Relaxed crystal structures

Sr23Ni24GaO72 (P1), relaxed in PBEsol:
{"group": "P1", "cell": {"a": 14.569, "b": 10.601, "c": 10.688, "alpha": 59.79, "beta": 90.11, "gamma": 89.96}, "sites": [["Ga", "1a", 0.2234, 0.0613, 0.2164], ["Sr", "1a", 0.0864, 0.3334, 0.8385], ["Sr", "1a", 0.2517, 0.1676, 0.6635], ["Sr", "1a", 0.0871, 0.3294, 0.3284], ["Sr", "1a", 0.2476, 0.6622, 0.1674], ["Sr", "1a", 0.0819, 0.832, 0.8311], ["Sr", "1a", 0.2479, 0.664, 0.6678], ["Sr", "1a", 0.0672, 0.8097, 0.3491], ["Sr", "1a", 0.5844, 0.1699, 0.1652], ["Sr", "1a", 0.412, 0.3382, 0.8358], ["Sr", "1a", 0.5836, 0.1678, 0.6652], ["Sr", "1a", 0.412, 0.3371, 0.3244], ["Sr", "1a", 0.5832, 0.6652, 0.1661], ["Sr", "1a", 0.4171, 0.8305, 0.8333], ["Sr", "1a", 0.5833, 0.6657, 0.6681], ["Sr", "1a", 0.4264, 0.8376, 0.3309], ["Sr", "1a", 0.9169, 0.1665, 0.1701], ["Sr", "1a", 0.7497, 0.3331, 0.8341], ["Sr", "1a", 0.9177, 0.1629, 0.6673], ["Sr", "1a", 0.7492, 0.3322, 0.3338], ["Sr", "1a", 0.9136, 0.6601, 0.1686], ["Sr", "1a", 0.7513, 0.8341, 0.8318], ["Sr", "1a", 0.912, 0.6627, 0.6722], ["Sr", "1a", 0.7516, 0.8337, 0.3344], ["Ni", "1a", 0.036, -0.002, 0.0037], ["Ni", "1a", 0.203, 0.0023, -0.005], ["Ni", "1a", 0.033, -0.0043, 0.5032], ["Ni", "1a", 0.2021, 0.0031, 0.4963], ["Ni", "1a", -0.033, 0.5003, 0.0003], ["Ni", "1a", 0.134, 0.5032, -0.0018], ["Ni", "1a", -0.0342, 0.493, 0.504], ["Ni", "1a", 0.1326, 0.4947, 0.5023], ["Ni", "1a", 0.3691, 0.0044, -0.0024], ["Ni", "1a", 0.5355, 0.001, -0.0013], ["Ni", "1a", 0.3678, 0.0036, 0.4961], ["Ni", "1a", 0.5338, 0.001, 0.4994], ["Ni", "1a", 0.3004, 0.5014, -0.0014], ["Ni", "1a", 0.4672, 0.5021, -0.0017], ["Ni", "1a", 0.2993, 0.5015, 0.4986], ["Ni", "1a", 0.4659, 0.5011, 0.4988], ["Ni", "1a", 0.702, -0.0005, 0.0003], ["Ni", "1a", 0.8688, -0.0006, 0.0019], ["Ni", "1a", 0.6996, 0.0002, 0.4999], ["Ni", "1a", 0.866, -0.0021, 0.5031], ["Ni", "1a", 0.6339, 0.5011, -0.0006], ["Ni", "1a", 0.8003, 0.4988, 0.0015], ["Ni", "1a", 0.6327, 0.4998, 0.5001], ["Ni", "1a", 0.7993, 0.4978, 0.5015], ["O", "1a", 0.2865, 0.156, 0.9101], ["O", "1a", 0.0494, 0.3473, 0.0764], ["O", "1a", 0.1335, 0.087, 0.3256], ["O", "1a", 0.2163, 0.421, 0.6534], ["O", "1a", 0.2161, 0.4304, 0.9187], ["O", "1a", 0.1297, 0.0851, 0.0764], ["O", "1a", 0.2861, 0.156, 0.4289], ["O", "1a", 0.0491, 0.3391, 0.5805], ["O", "1a", 0.119, 0.0739, 0.8482], ["O", "1a", 0.2167, 0.4314, 0.1497], ["O", "1a", 0.2156, 0.4211, 0.4242], ["O", "1a", 0.1195, 0.0768, 0.5718], ["O", "1a", 0.2154, 0.6592, 0.9196], ["O", "1a", 0.1213, 0.8465, 0.0816], ["O", "1a", 0.0473, 0.5696, 0.3499], ["O", "1a", 0.2848, 0.9194, 0.6491], ["O", "1a", 0.2868, 0.918, 0.9295], ["O", "1a", 0.049, 0.5793, 0.0753], ["O", "1a", 0.2122, 0.6535, 0.4228], ["O", "1a", 0.1202, 0.8467, 0.5695], ["O", "1a", 0.0481, 0.5787, 0.8456], ["O", "1a", 0.2846, 0.9389, 0.1546], ["O", "1a", 0.2848, 0.9353, 0.4055], ["O", "1a", 0.0479, 0.5692, 0.5816], ["O", "1a", 0.6199, 0.1546, 0.9201], ["O", "1a", 0.3836, 0.3495, 0.0744], ["O", "1a", 0.4527, 0.0822, 0.3453], ["O", "1a", 0.548, 0.4229, 0.6526], ["O", "1a", 0.5498, 0.4243, 0.9227], ["O", "1a", 0.454, 0.0836, 0.0696], ["O", "1a", 0.6177, 0.1554, 0.4238], ["O", "1a", 0.3819, 0.3475, 0.5753], ["O", "1a", 0.4512, 0.0731, 0.8472], ["O", "1a", 0.5497, 0.4244, 0.152], ["O", "1a", 0.5481, 0.4229, 0.4235], ["O", "1a", 0.4496, 0.0742, 0.5776], ["O", "1a", 0.5508, 0.6576, 0.9209], ["O", "1a", 0.4525, 0.8473, 0.0806], ["O", "1a", 0.3812, 0.5802, 0.345], ["O", "1a", 0.6173, 0.9221, 0.6533], ["O", "1a", 0.6196, 0.9212, 0.9252], ["O", "1a", 0.3834, 0.5799, 0.0743], ["O", "1a", 0.5493, 0.6548, 0.4223], ["O", "1a", 0.4514, 0.8465, 0.572], ["O", "1a", 0.3831, 0.5796, 0.8443], ["O", "1a", 0.6188, 0.9249, 0.1526], ["O", "1a", 0.6167, 0.9243, 0.4221], ["O", "1a", 0.3815, 0.5801, 0.5735], ["O", "1a", 0.9543, 0.153, 0.9257], ["O", "1a", 0.7156, 0.3448, 0.0779], ["O", "1a", 0.784, 0.0771, 0.3473], ["O", "1a", 0.8813, 0.4186, 0.6555], ["O", "1a", 0.8827, 0.4213, 0.9256], ["O", "1a", 0.7862, 0.0776, 0.0761], ["O", "1a", 0.9517, 0.1516, 0.4255], ["O", "1a", 0.7146, 0.3447, 0.5779], ["O", "1a", 0.7867, 0.0756, 0.8484], ["O", "1a", 0.8832, 0.4215, 0.1547], ["O", "1a", 0.881, 0.4187, 0.4268], ["O", "1a", 0.7828, 0.0771, 0.5767], ["O", "1a", 0.8816, 0.654, 0.9242], ["O", "1a", 0.7865, 0.8449, 0.0793], ["O", "1a", 0.7156, 0.5767, 0.3473], ["O", "1a", 0.9445, 0.9168, 0.6634], ["O", "1a", 0.954, 0.921, 0.9283], ["O", "1a", 0.7167, 0.5771, 0.0768], ["O", "1a", 0.8833, 0.6514, 0.4249], ["O", "1a", 0.7826, 0.8443, 0.5778], ["O", "1a", 0.7169, 0.577, 0.847], ["O", "1a", 0.9528, 0.9226, 0.1557], ["O", "1a", 0.9488, 0.9186, 0.4283], ["O", "1a", 0.7156, 0.5767, 0.5766]]}

Sr23Ni24CrO72 (P1), relaxed in r2SCAN+U:
{"group": "P1", "cell": {"a": 14.525, "b": 10.702, "c": 10.61, "alpha": 61.15, "beta": 89.74, "gamma": 90.01}, "sites": [["Cr", "1a", 0.2557, 0.0724, 0.224], ["Sr", "1a", 0.0849, 0.3343, 0.8376], ["Sr", "1a", 0.2464, 0.1678, 0.6692], ["Sr", "1a", 0.0906, 0.3311, 0.3226], ["Sr", "1a", 0.2498, 0.6659, 0.167], ["Sr", "1a", 0.081, 0.8323, 0.8313], ["Sr", "1a", 0.2492, 0.6644, 0.6663], ["Sr", "1a", 0.0738, 0.8236, 0.3359], ["Sr", "1a", 0.5869, 0.1731, 0.165], ["Sr", "1a", 0.412, 0.3343, 0.8382], ["Sr", "1a", 0.5821, 0.1681, 0.6657], ["Sr", "1a", 0.4157, 0.3361, 0.3228], ["Sr", "1a", 0.5858, 0.6645, 0.167], ["Sr", "1a", 0.4152, 0.836, 0.8302], ["Sr", "1a", 0.5877, 0.6666, 0.6697], ["Sr", "1a", 0.4267, 0.82, 0.3398], ["Sr", "1a", 0.9151, 0.1678, 0.1675], ["Sr", "1a", 0.75, 0.3334, 0.8322], ["Sr", "1a", 0.9164, 0.1659, 0.6641], ["Sr", "1a", 0.7521, 0.3311, 0.333], ["Sr", "1a", 0.9168, 0.6633, 0.1672], ["Sr", "1a", 0.7565, 0.8327, 0.8291], ["Sr", "1a", 0.9179, 0.6676, 0.668], ["Sr", "1a", 0.7515, 0.8313, 0.3353], ["Ni", "1a", -0.0348, 0.0001, -0.0009], ["Ni", "1a", 0.1313, 0.0037, 0.0016], ["Ni", "1a", 0.0335, -0.0015, 0.4978], ["Ni", "1a", 0.2028, 0.0003, 0.4854], ["Ni", "1a", 0.0312, 0.5025, -0.0019], ["Ni", "1a", 0.1981, 0.5049, -0.0039], ["Ni", "1a", -0.0305, 0.496, 0.5003], ["Ni", "1a", 0.136, 0.4959, 0.4998], ["Ni", "1a", 0.2974, 0.0037, 0.0042], ["Ni", "1a", 0.4642, 0.0023, 0.0073], ["Ni", "1a", 0.3697, 0.0007, 0.4877], ["Ni", "1a", 0.5347, -0.001, 0.4988], ["Ni", "1a", 0.3646, 0.5081, -0.0049], ["Ni", "1a", 0.5318, 0.5048, -0.0027], ["Ni", "1a", 0.3027, 0.4968, 0.4997], ["Ni", "1a", 0.4694, 0.495, 0.502], ["Ni", "1a", 0.6317, 0.0012, 0.0011], ["Ni", "1a", 0.7987, 0, -0.0006], ["Ni", "1a", 0.7001, -0.0004, 0.5007], ["Ni", "1a", 0.8665, -0.0022, 0.5019], ["Ni", "1a", 0.6984, 0.5012, -0.0001], ["Ni", "1a", 0.8648, 0.4994, 0.0001], ["Ni", "1a", 0.6363, 0.4965, 0.5014], ["Ni", "1a", 0.803, 0.4983, 0.5002], ["O", "1a", 0.2139, 0.1538, 0.9255], ["O", "1a", 0.1154, 0.3545, 0.0702], ["O", "1a", 0.1406, 0.0686, 0.3136], ["O", "1a", 0.218, 0.4229, 0.6524], ["O", "1a", 0.283, 0.4355, 0.9138], ["O", "1a", 0.0451, 0.0804, 0.0743], ["O", "1a", 0.2883, 0.1493, 0.3829], ["O", "1a", 0.0519, 0.3443, 0.5759], ["O", "1a", 0.0512, 0.0723, 0.8479], ["O", "1a", 0.282, 0.4384, 0.1465], ["O", "1a", 0.2192, 0.4178, 0.4232], ["O", "1a", 0.1246, 0.0878, 0.5529], ["O", "1a", 0.2822, 0.6602, 0.919], ["O", "1a", 0.0484, 0.8494, 0.0774], ["O", "1a", 0.0524, 0.5692, 0.3472], ["O", "1a", 0.285, 0.9361, 0.6378], ["O", "1a", 0.2151, 0.923, 0.9286], ["O", "1a", 0.1149, 0.5814, 0.0745], ["O", "1a", 0.2179, 0.6484, 0.4233], ["O", "1a", 0.1208, 0.8505, 0.5689], ["O", "1a", 0.1146, 0.579, 0.8435], ["O", "1a", 0.2142, 0.937, 0.1597], ["O", "1a", 0.2888, 0.9165, 0.4086], ["O", "1a", 0.0516, 0.5738, 0.577], ["O", "1a", 0.5468, 0.1529, 0.9302], ["O", "1a", 0.4491, 0.3555, 0.0708], ["O", "1a", 0.457, 0.0681, 0.3425], ["O", "1a", 0.5513, 0.4213, 0.6545], ["O", "1a", 0.6164, 0.4258, 0.921], ["O", "1a", 0.3698, 0.0809, 0.0928], ["O", "1a", 0.6178, 0.1509, 0.4236], ["O", "1a", 0.3842, 0.3445, 0.5759], ["O", "1a", 0.3802, 0.0782, 0.855], ["O", "1a", 0.615, 0.4276, 0.152], ["O", "1a", 0.5517, 0.4185, 0.4242], ["O", "1a", 0.4475, 0.0815, 0.5663], ["O", "1a", 0.6181, 0.6548, 0.924], ["O", "1a", 0.3795, 0.8521, 0.0818], ["O", "1a", 0.3862, 0.5705, 0.3479], ["O", "1a", 0.6161, 0.9274, 0.6542], ["O", "1a", 0.543, 0.9277, 0.9255], ["O", "1a", 0.45, 0.5839, 0.0738], ["O", "1a", 0.5528, 0.6466, 0.4272], ["O", "1a", 0.451, 0.8481, 0.576], ["O", "1a", 0.4509, 0.5808, 0.8436], ["O", "1a", 0.5487, 0.9265, 0.1552], ["O", "1a", 0.6185, 0.9189, 0.4261], ["O", "1a", 0.3842, 0.5736, 0.5782], ["O", "1a", 0.8815, 0.1509, 0.923], ["O", "1a", 0.7813, 0.3477, 0.0751], ["O", "1a", 0.7833, 0.0724, 0.3472], ["O", "1a", 0.8848, 0.4238, 0.6525], ["O", "1a", 0.9492, 0.4236, 0.9216], ["O", "1a", 0.7147, 0.0773, 0.0771], ["O", "1a", 0.9512, 0.15, 0.422], ["O", "1a", 0.7188, 0.3463, 0.5758], ["O", "1a", 0.7139, 0.0747, 0.8478], ["O", "1a", 0.949, 0.4251, 0.1521], ["O", "1a", 0.8845, 0.4203, 0.423], ["O", "1a", 0.7833, 0.0786, 0.5757], ["O", "1a", 0.9471, 0.6527, 0.9247], ["O", "1a", 0.7136, 0.8495, 0.0745], ["O", "1a", 0.7189, 0.5724, 0.3479], ["O", "1a", 0.9426, 0.9214, 0.6624], ["O", "1a", 0.8814, 0.922, 0.9235], ["O", "1a", 0.7828, 0.5764, 0.0786], ["O", "1a", 0.8865, 0.6494, 0.4244], ["O", "1a", 0.7823, 0.8471, 0.5765], ["O", "1a", 0.7828, 0.5743, 0.8473], ["O", "1a", 0.8815, 0.9262, 0.1513], ["O", "1a", 0.9491, 0.9175, 0.4256], ["O", "1a", 0.7181, 0.5749, 0.5781]]}

Sr23Ni24TiO72 (P1), relaxed in r2SCAN+U:
{"group": "P1", "cell": {"a": 14.552, "b": 10.837, "c": 10.687, "alpha": 59.49, "beta": 90.27, "gamma": 89.87}, "sites": [["Ti", "1a", 0.1673, 0.139, 0.2144], ["Sr", "1a", 0.0875, 0.3329, 0.833], ["Sr", "1a", 0.2579, 0.1661, 0.6656], ["Sr", "1a", 0.0788, 0.3415, 0.343], ["Sr", "1a", 0.2552, 0.667, 0.1668], ["Sr", "1a", 0.0924, 0.8332, 0.832], ["Sr", "1a", 0.2555, 0.6687, 0.6653], ["Sr", "1a", 0.0751, 0.8122, 0.3439], ["Sr", "1a", 0.5843, 0.1669, 0.167], ["Sr", "1a", 0.4167, 0.3305, 0.8407], ["Sr", "1a", 0.5801, 0.1681, 0.6608], ["Sr", "1a", 0.4186, 0.3307, 0.3305], ["Sr", "1a", 0.5862, 0.6677, 0.1659], ["Sr", "1a", 0.4236, 0.8381, 0.8267], ["Sr", "1a", 0.583, 0.6703, 0.662], ["Sr", "1a", 0.4185, 0.8418, 0.3301], ["Sr", "1a", 0.9069, 0.1627, 0.1735], ["Sr", "1a", 0.7502, 0.3334, 0.8321], ["Sr", "1a", 0.9167, 0.1624, 0.6674], ["Sr", "1a", 0.7491, 0.3295, 0.3385], ["Sr", "1a", 0.9166, 0.665, 0.1679], ["Sr", "1a", 0.7483, 0.8345, 0.8318], ["Sr", "1a", 0.9164, 0.6688, 0.668], ["Sr", "1a", 0.7493, 0.8318, 0.338], ["Ni", "1a", 0.0365, -0.0004, 0.003], ["Ni", "1a", 0.2049, -0.0007, 0.0006], ["Ni", "1a", -0.0298, -0.0032, 0.5054], ["Ni", "1a", 0.1363, 0.0054, 0.4862], ["Ni", "1a", 0.0374, 0.495, 0.0045], ["Ni", "1a", 0.2057, 0.4998, 0.0012], ["Ni", "1a", -0.0311, 0.4963, 0.505], ["Ni", "1a", 0.1364, 0.4968, 0.5049], ["Ni", "1a", 0.3699, -0.001, -0.0033], ["Ni", "1a", 0.536, 0, -0.0021], ["Ni", "1a", 0.3065, 0.0111, 0.4809], ["Ni", "1a", 0.4728, 0.0035, 0.4974], ["Ni", "1a", 0.3705, 0.5072, -0.0044], ["Ni", "1a", 0.5366, 0.5044, -0.003], ["Ni", "1a", 0.3032, 0.5, 0.5018], ["Ni", "1a", 0.4695, 0.5014, 0.4998], ["Ni", "1a", 0.7022, -0.0002, -0.001], ["Ni", "1a", 0.8692, -0.0004, 0.0011], ["Ni", "1a", 0.6388, 0.0001, 0.4989], ["Ni", "1a", 0.8043, -0.0032, 0.5053], ["Ni", "1a", 0.7029, 0.5013, -0.0008], ["Ni", "1a", 0.87, 0.4976, 0.0022], ["Ni", "1a", 0.636, 0.5002, 0.5002], ["Ni", "1a", 0.8027, 0.499, 0.5011], ["O", "1a", 0.2872, 0.1498, 0.9164], ["O", "1a", 0.1297, 0.3363, 0.0863], ["O", "1a", 0.0594, 0.0968, 0.3097], ["O", "1a", 0.2197, 0.4215, 0.6571], ["O", "1a", 0.2887, 0.4355, 0.9161], ["O", "1a", 0.1268, 0.0779, 0.084], ["O", "1a", 0.2121, 0.1672, 0.3818], ["O", "1a", 0.0519, 0.3444, 0.5829], ["O", "1a", 0.1199, 0.078, 0.849], ["O", "1a", 0.291, 0.4342, 0.1499], ["O", "1a", 0.2182, 0.4225, 0.4271], ["O", "1a", 0.0583, 0.0781, 0.5701], ["O", "1a", 0.283, 0.6573, 0.9193], ["O", "1a", 0.1209, 0.8483, 0.0803], ["O", "1a", 0.0504, 0.5735, 0.3504], ["O", "1a", 0.2195, 0.9318, 0.6319], ["O", "1a", 0.2835, 0.9243, 0.9202], ["O", "1a", 0.121, 0.5703, 0.0809], ["O", "1a", 0.2166, 0.6504, 0.4266], ["O", "1a", 0.0578, 0.85, 0.5696], ["O", "1a", 0.1203, 0.5709, 0.85], ["O", "1a", 0.2898, 0.918, 0.1503], ["O", "1a", 0.207, 0.9482, 0.3758], ["O", "1a", 0.0513, 0.5703, 0.5831], ["O", "1a", 0.6197, 0.1519, 0.922], ["O", "1a", 0.4545, 0.3555, 0.0723], ["O", "1a", 0.3937, 0.083, 0.3395], ["O", "1a", 0.5521, 0.4239, 0.654], ["O", "1a", 0.6204, 0.4272, 0.9219], ["O", "1a", 0.4536, 0.074, 0.0733], ["O", "1a", 0.5567, 0.1542, 0.4201], ["O", "1a", 0.386, 0.3497, 0.5779], ["O", "1a", 0.4535, 0.0768, 0.8433], ["O", "1a", 0.6208, 0.4257, 0.1523], ["O", "1a", 0.5516, 0.4264, 0.4225], ["O", "1a", 0.3942, 0.0851, 0.574], ["O", "1a", 0.6211, 0.6539, 0.9211], ["O", "1a", 0.4545, 0.8478, 0.074], ["O", "1a", 0.384, 0.5777, 0.3471], ["O", "1a", 0.5561, 0.9231, 0.6537], ["O", "1a", 0.6201, 0.9258, 0.9214], ["O", "1a", 0.4549, 0.5813, 0.0725], ["O", "1a", 0.5518, 0.6529, 0.4224], ["O", "1a", 0.3885, 0.8518, 0.5702], ["O", "1a", 0.4542, 0.5832, 0.8417], ["O", "1a", 0.6207, 0.9228, 0.1526], ["O", "1a", 0.5557, 0.9261, 0.4204], ["O", "1a", 0.3854, 0.5761, 0.577], ["O", "1a", 0.9537, 0.151, 0.9262], ["O", "1a", 0.7864, 0.3487, 0.0778], ["O", "1a", 0.7216, 0.077, 0.3451], ["O", "1a", 0.8846, 0.4208, 0.6567], ["O", "1a", 0.9548, 0.4201, 0.9281], ["O", "1a", 0.7861, 0.0735, 0.0769], ["O", "1a", 0.8858, 0.1499, 0.4286], ["O", "1a", 0.7187, 0.3478, 0.5774], ["O", "1a", 0.7875, 0.0771, 0.8465], ["O", "1a", 0.9546, 0.42, 0.1572], ["O", "1a", 0.8857, 0.4228, 0.4255], ["O", "1a", 0.72, 0.0749, 0.5778], ["O", "1a", 0.9579, 0.6462, 0.9266], ["O", "1a", 0.7875, 0.8478, 0.0767], ["O", "1a", 0.7186, 0.5768, 0.3463], ["O", "1a", 0.8807, 0.9151, 0.6683], ["O", "1a", 0.9574, 0.9257, 0.9258], ["O", "1a", 0.7881, 0.5747, 0.077], ["O", "1a", 0.8859, 0.6504, 0.4253], ["O", "1a", 0.7202, 0.8462, 0.5779], ["O", "1a", 0.7882, 0.5752, 0.8473], ["O", "1a", 0.9538, 0.9222, 0.1559], ["O", "1a", 0.8863, 0.9206, 0.4282], ["O", "1a", 0.719, 0.5746, 0.5773]]}

BaSr23Ni24O72 (Cm), relaxed in r2SCAN+U:
{"group": "Cm", "cell": {"a": 18.502, "b": 10.831, "c": 14.488, "beta": 90.16}, "sites": [["Ba", "2a", 0, 0, 0], ["Sr", "2a", 0.0008, 0, 0.337], ["Sr", "2a", 0.0018, 0, 0.6712], ["Sr", "2a", 0.3347, 0, 0.1721], ["Sr", "2a", 0.3353, 0, 0.5035], ["Sr", "2a", 0.3359, 0, 0.8354], ["Sr", "2a", 0.5009, 0, 0.0043], ["Sr", "2a", 0.5008, 0, 0.3377], ["Sr", "2a", 0.5013, 0, 0.6702], ["Sr", "2a", 0.8342, 0, 0.1726], ["Sr", "2a", 0.8347, 0, 0.8373], ["Sr", "2a", 0.8355, 0, 0.5041], ["Sr", "4b", 0.085, 0.25, 0.1724], ["Sr", "4b", 0.0851, 0.2497, 0.5055], ["Sr", "4b", 0.0856, 0.2508, 0.8382], ["Sr", "4b", 0.2509, 0.2498, 0.0057], ["Sr", "4b", 0.2507, 0.2495, 0.3396], ["Sr", "4b", 0.2516, 0.2497, 0.6713], ["Ni", "2a", 0.1676, 0, 0.2854], ["Ni", "2a", 0.1675, 0, 0.4519], ["Ni", "2a", 0.1692, 0, 0.1187], ["Ni", "2a", 0.1688, 0, 0.6183], ["Ni", "2a", 0.1704, 0, 0.7846], ["Ni", "2a", 0.1708, 0, 0.9516], ["Ni", "2a", 0.6678, 0, 0.1203], ["Ni", "2a", 0.6679, 0, 0.287], ["Ni", "2a", 0.6681, 0, 0.4536], ["Ni", "2a", 0.6684, 0, 0.6202], ["Ni", "2a", 0.6681, 0, 0.7868], ["Ni", "2a", 0.6681, 0, 0.9536], ["Ni", "4b", 0.4168, 0.2469, 0.0571], ["Ni", "4b", 0.4173, 0.2475, 0.89], ["Ni", "4b", 0.4171, 0.2483, 0.224], ["Ni", "4b", 0.4181, 0.2498, 0.3904], ["Ni", "4b", 0.4187, 0.2502, 0.7234], ["Ni", "4b", 0.4186, 0.2505, 0.5569], ["O", "2a", 0.0911, 0, 0.202], ["O", "2a", 0.0912, 0, 0.537], ["O", "2a", 0.0946, 0, 0.8674], ["O", "2a", 0.2443, 0, 0.3702], ["O", "2a", 0.2466, 0, 0.0377], ["O", "2a", 0.2467, 0, 0.7014], ["O", "2a", 0.591, 0, 0.2046], ["O", "2a", 0.5914, 0, 0.5379], ["O", "2a", 0.5913, 0, 0.871], ["O", "2a", 0.7448, 0, 0.0386], ["O", "2a", 0.7449, 0, 0.3715], ["O", "2a", 0.7451, 0, 0.7049], ["O", "4b", 0.1288, 0.1137, 0.3694], ["O", "4b", 0.1295, 0.3864, 0.0377], ["O", "4b", 0.1295, 0.3863, 0.3711], ["O", "4b", 0.1298, 0.3863, 0.7042], ["O", "4b", 0.1311, 0.1138, 0.7028], ["O", "4b", 0.1329, 0.1149, 0.0356], ["O", "4b", 0.2064, 0.1137, 0.2037], ["O", "4b", 0.2063, 0.3863, 0.2047], ["O", "4b", 0.2066, 0.1138, 0.5356], ["O", "4b", 0.2067, 0.3864, 0.5378], ["O", "4b", 0.2065, 0.3864, 0.8712], ["O", "4b", 0.2089, 0.1137, 0.869], ["O", "4b", 0.3402, 0.2477, 0.1394], ["O", "4b", 0.3414, 0.2494, 0.8043], ["O", "4b", 0.3414, 0.2502, 0.4727], ["O", "4b", 0.3769, 0.3589, 0.9721], ["O", "4b", 0.3788, 0.1337, 0.9721], ["O", "4b", 0.379, 0.1353, 0.3074], ["O", "4b", 0.3791, 0.3629, 0.3061], ["O", "4b", 0.3803, 0.1368, 0.639], ["O", "4b", 0.3802, 0.3642, 0.6393], ["O", "4b", 0.455, 0.3607, 0.1405], ["O", "4b", 0.4556, 0.1345, 0.1401], ["O", "4b", 0.4569, 0.1358, 0.8054], ["O", "4b", 0.4569, 0.1365, 0.473], ["O", "4b", 0.4567, 0.3632, 0.8073], ["O", "4b", 0.4568, 0.364, 0.4724], ["O", "4b", 0.4939, 0.2442, 0.9726], ["O", "4b", 0.4945, 0.2493, 0.3056], ["O", "4b", 0.4956, 0.2507, 0.6392]]}

Sr23CaNi24O72 (Cm), relaxed in r2SCAN+U:
{"group": "Cm", "cell": {"a": 18.41, "b": 10.793, "c": 14.494, "beta": 90.14}, "sites": [["Sr", "2a", 0, 0, 0], ["Sr", "2a", 0.0004, 0, 0.3338], ["Sr", "2a", 0, 0, 0.6669], ["Sr", "2a", 0.1661, 0, 0.1673], ["Sr", "2a", 0.1665, 0, 0.5016], ["Sr", "2a", 0.1656, 0, 0.8324], ["Sr", "2a", 0.5, 0, 0.0009], ["Sr", "2a", 0.5009, 0, 0.3331], ["Sr", "2a", 0.6653, 0, 0.5006], ["Sr", "2a", 0.665, 0, 0.8317], ["Sr", "2a", 0.6662, 0, 0.1669], ["Sr", "4b", 0.2498, 0.2504, 0.0014], ["Sr", "4b", 0.2501, 0.2502, 0.6686], ["Sr", "4b", 0.2506, 0.2503, 0.3361], ["Sr", "4b", 0.4165, 0.2495, 0.5024], ["Sr", "4b", 0.4159, 0.2503, 0.1688], ["Sr", "4b", 0.4156, 0.2504, 0.8356], ["Ca", "2a", 0.4975, 0, 0.6731], ["Ni", "2a", 0.3327, 0, 0.1171], ["Ni", "2a", 0.3325, 0, 0.9504], ["Ni", "2a", 0.3336, 0, 0.284], ["Ni", "2a", 0.3341, 0, 0.7839], ["Ni", "2a", 0.3351, 0, 0.451], ["Ni", "2a", 0.3352, 0, 0.6175], ["Ni", "2a", 0.8331, 0, 0.1157], ["Ni", "2a", 0.8331, 0, 0.2825], ["Ni", "2a", 0.8332, 0, 0.4491], ["Ni", "2a", 0.8329, 0, 0.6157], ["Ni", "2a", 0.8328, 0, 0.7823], ["Ni", "2a", 0.8327, 0, 0.949], ["Ni", "4b", 0.0823, 0.2514, 0.8854], ["Ni", "4b", 0.0819, 0.2521, 0.7189], ["Ni", "4b", 0.0829, 0.2502, 0.0523], ["Ni", "4b", 0.0835, 0.2496, 0.3858], ["Ni", "4b", 0.0827, 0.2516, 0.5526], ["Ni", "4b", 0.0836, 0.2495, 0.2191], ["O", "2a", 0.2554, 0, 0.0346], ["O", "2a", 0.2574, 0, 0.3697], ["O", "2a", 0.2574, 0, 0.7008], ["O", "2a", 0.4102, 0, 0.2012], ["O", "2a", 0.4101, 0, 0.8694], ["O", "2a", 0.4131, 0, 0.5373], ["O", "2a", 0.7558, 0, 0.0336], ["O", "2a", 0.756, 0, 0.3668], ["O", "2a", 0.7557, 0, 0.6998], ["O", "2a", 0.9103, 0, 0.2005], ["O", "2a", 0.9102, 0, 0.534], ["O", "2a", 0.9099, 0, 0.8671], ["O", "4b", 0.0053, 0.2535, 0.6343], ["O", "4b", 0.0055, 0.2506, 0.9679], ["O", "4b", 0.0065, 0.2493, 0.301], ["O", "4b", 0.0429, 0.3663, 0.8002], ["O", "4b", 0.0436, 0.1374, 0.8011], ["O", "4b", 0.0447, 0.1359, 0.1346], ["O", "4b", 0.0448, 0.1362, 0.4686], ["O", "4b", 0.0446, 0.3636, 0.1351], ["O", "4b", 0.0447, 0.3638, 0.4671], ["O", "4b", 0.1198, 0.3668, 0.6354], ["O", "4b", 0.1212, 0.137, 0.9671], ["O", "4b", 0.1211, 0.1378, 0.6355], ["O", "4b", 0.1211, 0.3646, 0.9682], ["O", "4b", 0.1223, 0.1356, 0.3017], ["O", "4b", 0.1222, 0.3634, 0.3016], ["O", "4b", 0.1593, 0.2518, 0.8011], ["O", "4b", 0.1603, 0.2499, 0.1342], ["O", "4b", 0.1604, 0.2502, 0.4689], ["O", "4b", 0.2943, 0.1138, 0.8672], ["O", "4b", 0.2944, 0.386, 0.5331], ["O", "4b", 0.2941, 0.3861, 0.8663], ["O", "4b", 0.2945, 0.1138, 0.2017], ["O", "4b", 0.2945, 0.386, 0.1999], ["O", "4b", 0.2965, 0.1138, 0.5351], ["O", "4b", 0.371, 0.1139, 0.0347], ["O", "4b", 0.3714, 0.386, 0.7], ["O", "4b", 0.3715, 0.3861, 0.0332], ["O", "4b", 0.3718, 0.3861, 0.3668], ["O", "4b", 0.3729, 0.1138, 0.368], ["O", "4b", 0.3745, 0.1127, 0.7019]]}
